Relaxed surfaces of Pt3Ru4 (R-3m)

Miller indices refer to the conventional cell with roughly a = 2.7 Å, c = 46.4 Å. A slab's termination, or an adsorbate's site, needn't be the most stable one. Unless it was free, the lattice is the bulk crystal's, which may come from another functional.

A (0001) slab (Pt3Ru4), relaxed in r2SCAN:
7
Lattice="2.7338 0 0 -1.3669 2.3676 0 0 0 27.5135" pbc="T T F"
Pt 0 0 7.214
Ru 0 1.578 9.475
Ru 0 0 11.467
Pt 0 1.578 13.757
Ru 1.367 0.789 16.046
Ru 0 1.578 18.039
Pt 1.367 0.789 20.3
